Relaxed structures: Fm-3m SrF2(110) on P31c Ge3N4(10-10)

2 cells of SrF2(110) on 1 of Ge3N4(10-10), with [001] along [0001]; the film is strained by +2.8% and +0.5% in the plane and −1.4% along its normal. The learned potential PET-MAD placed the film on the substrate, for up to three pairs of terminations. DFT then relaxed up to 6 Å on each side of the interface, with the rest of the substrate held and the rest of the film rigid, and the same atoms of each slab alone.

The interface (36 F, 36 Ge, 48 N and 18 Sr atoms), relaxed in r2SCAN+rVV10:
138
Lattice="5.9356 0 0 0 8.2073 0 0 0 51.84" pbc="T T F"
Ge 5.858 0.799 6.719
N 1.714 1.063 6.865
N 2.252 4.078 7.074
N 4.511 1.734 7.35
N 0.108 7.285 7.301
Ge 2.747 2.467 7.414
N 3.145 6.63 7.691
Ge 1.814 7.738 7.961
Ge 2.812 4.948 8.537
Ge 4.748 6.827 8.524
N 4.598 5.161 9.249
Ge 4.685 1.698 9.262
N 3.068 2.528 9.364
N 1.698 0.004 9.736
N 0.208 2.604 9.771
N 4.726 8.18 9.77
N 1.564 5.278 9.913
Ge 1.727 1.727 10.316
Ge 5.91 4.372 10.25
Ge 1.751 6.816 10.898
Ge 4.731 7.851 11.543
N 0.26 6.886 11.96
N 3.227 6.915 11.977
N 1.616 1.777 12.146
N 5.563 4.104 12.074
N 4.583 1.226 12.464
Ge 5.935 2.436 12.754
Ge 5.935 5.526 13.178
Ge 2.967 1.423 13.339
Ge 2.967 6.54 13.763
N 1.616 5.329 14.053
N 2.595 0 14.443
N 4.583 5.88 14.371
N 0.26 2.811 14.541
N 3.227 2.782 14.557
Ge 1.762 3.767 15.012
Ge 4.73 2.712 15.621
Ge 2.967 0.245 16.227
Ge 4.73 5.831 16.203
N 4.583 1.101 16.494
N 1.767 4.104 16.812
N 4.735 4.104 16.812
N 0.26 6.717 16.829
N 3.227 6.717 16.796
N 1.616 1.101 17.131
Ge 5.935 0.245 17.398
Ge 1.762 5.831 17.422
Ge 1.762 2.712 18.004
Ge 4.73 3.767 18.613
N 0.26 2.782 19.068
N 3.227 2.811 19.084
N 5.563 0 19.182
N 1.616 5.88 19.254
N 4.583 5.329 19.572
Ge 5.935 6.54 19.862
Ge 5.935 1.423 20.286
Ge 2.967 5.526 20.447
Ge 2.967 2.436 20.871
N 1.616 1.226 21.161
N 4.583 1.777 21.479
N 2.595 4.104 21.551
N 0.26 6.915 21.648
N 3.227 6.886 21.665
Ge 1.762 7.853 22.095
Ge 4.718 6.819 22.728
Ge 4.704 1.738 23.311
Ge 2.928 4.37 23.376
N 4.514 5.285 23.728
N 4.685 0.009 23.887
N 3.181 2.609 23.859
N 1.761 8.173 23.864
N 0.111 2.538 24.267
Ge 1.742 1.685 24.413
N 1.63 5.176 24.383
Ge 5.791 4.914 25.05
Ge 1.769 6.841 25.142
Ge 4.74 7.727 25.658
N 0.143 6.598 25.96
Ge 5.756 2.398 26.194
N 1.569 1.687 26.271
N 3.067 7.28 26.349
N 5.315 4.043 26.563
N 4.688 1.036 26.77
Ge 2.871 0.772 27.064
F 2.731 1.038 28.808
Sr 5.717 4.99 28.885
F 1.212 6.88 29.061
F 4.29 6.852 29.217
Sr 5.704 0.523 29.254
F 0.579 2.748 29.283
F 4.104 4.56 30.822
F 1.176 4.81 31.039
Sr 2.663 6.798 30.992
F 4.134 0.777 31.084
Sr 2.472 2.693 31.051
F 1.188 0.6 31.2
F 1.046 2.705 33.045
Sr 5.536 4.737 33
F 4.085 6.769 33.012
Sr 5.536 0.638 33.101
F 4.011 2.722 33.05
F 1.079 6.777 33.063
F 1.088 0.637 35.056
F 4.035 0.639 35.056
Sr 2.562 2.69 35.056
F 1.088 4.741 35.056
F 4.035 4.743 35.056
Sr 2.562 6.794 35.056
Sr 5.53 0.638 37.069
F 1.067 2.691 37.068
F 4.056 2.689 37.068
Sr 5.53 4.742 37.069
F 1.067 6.795 37.068
F 4.056 6.793 37.068
F 1.088 0.637 39.081
F 4.035 0.639 39.08
Sr 2.562 2.69 39.081
F 1.088 4.741 39.081
F 4.035 4.743 39.08
Sr 2.562 6.794 39.081
Sr 5.53 0.639 41.068
F 1.073 2.689 41.107
F 4.054 2.689 41.107
Sr 5.53 4.742 41.068
F 1.073 6.793 41.107
F 4.054 6.793 41.107
F 1.092 0.635 43.079
F 4.029 0.636 43.08
F 1.092 4.739 43.079
F 4.029 4.74 43.08
Sr 2.562 2.688 43.181
Sr 2.562 6.791 43.181
Sr 5.53 0.634 44.951
Sr 5.53 4.737 44.951
F 0.962 2.686 45.091
F 4.163 2.686 45.092
F 0.962 6.79 45.091
F 4.163 6.79 45.092

The strained slab of Fm-3m SrF2(110) alone (36 F and 18 Sr atoms), relaxed in r2SCAN+rVV10:
54
Lattice="5.9356 0 0 0 8.2073 0 0 0 30.24" pbc="T T F"
F 0.95 2.668 7.099
F 4.152 2.671 7.095
F 0.951 6.774 7.097
F 4.151 6.774 7.098
Sr 5.518 0.618 7.238
Sr 5.52 4.723 7.236
Sr 2.553 2.672 9.005
Sr 2.552 6.775 9.007
F 1.083 0.619 9.111
F 4.019 0.62 9.111
F 1.084 4.722 9.108
F 4.021 4.723 9.109
Sr 5.52 0.621 11.122
F 1.062 2.673 11.084
F 4.043 2.672 11.085
Sr 5.52 4.724 11.121
F 1.062 6.776 11.085
F 4.042 6.776 11.084
F 1.078 0.62 13.109
F 4.025 0.622 13.109
Sr 2.552 2.673 13.109
F 1.078 4.724 13.109
F 4.025 4.726 13.109
Sr 2.552 6.777 13.109
Sr 5.52 0.621 15.122
F 1.058 2.674 15.121
F 4.045 2.672 15.122
Sr 5.52 4.725 15.122
F 1.058 6.778 15.121
F 4.045 6.776 15.122
F 1.078 0.62 17.134
F 4.025 0.622 17.133
Sr 2.552 2.673 17.134
F 1.078 4.724 17.134
F 4.025 4.726 17.133
Sr 2.552 6.777 17.134
Sr 5.52 0.622 19.122
Sr 5.52 4.726 19.122
F 1.063 2.672 19.16
F 4.044 2.672 19.16
F 1.063 6.776 19.16
F 4.044 6.776 19.16
F 1.082 0.619 21.132
F 4.019 0.619 21.133
F 1.082 4.722 21.132
F 4.019 4.723 21.133
Sr 2.552 2.671 21.234
Sr 2.552 6.774 21.234
Sr 5.52 0.617 23.004
Sr 5.52 4.721 23.004
F 0.952 2.67 23.144
F 4.153 2.669 23.145
F 0.952 6.773 23.144
F 4.153 6.773 23.145
